Relaxed structures: FeSn2 with Ag on 4 of 8 Fe sites

The cell and atoms relaxed within their starting symmetry. The learned potential PET-MAD chose the sites of any additives.

The crystal (Ag2Fe2Sn8), relaxed in r2SCAN:
{"group": "P4/mcc", "cell": {"a": 6.872, "c": 5.508}, "sites": [["Ag", "2a", 0, 0, 0.25], ["Fe", "2c", 0.5, 0.5, 0.25], ["Sn", "8m", 0.1753, 0.36, 0]]}
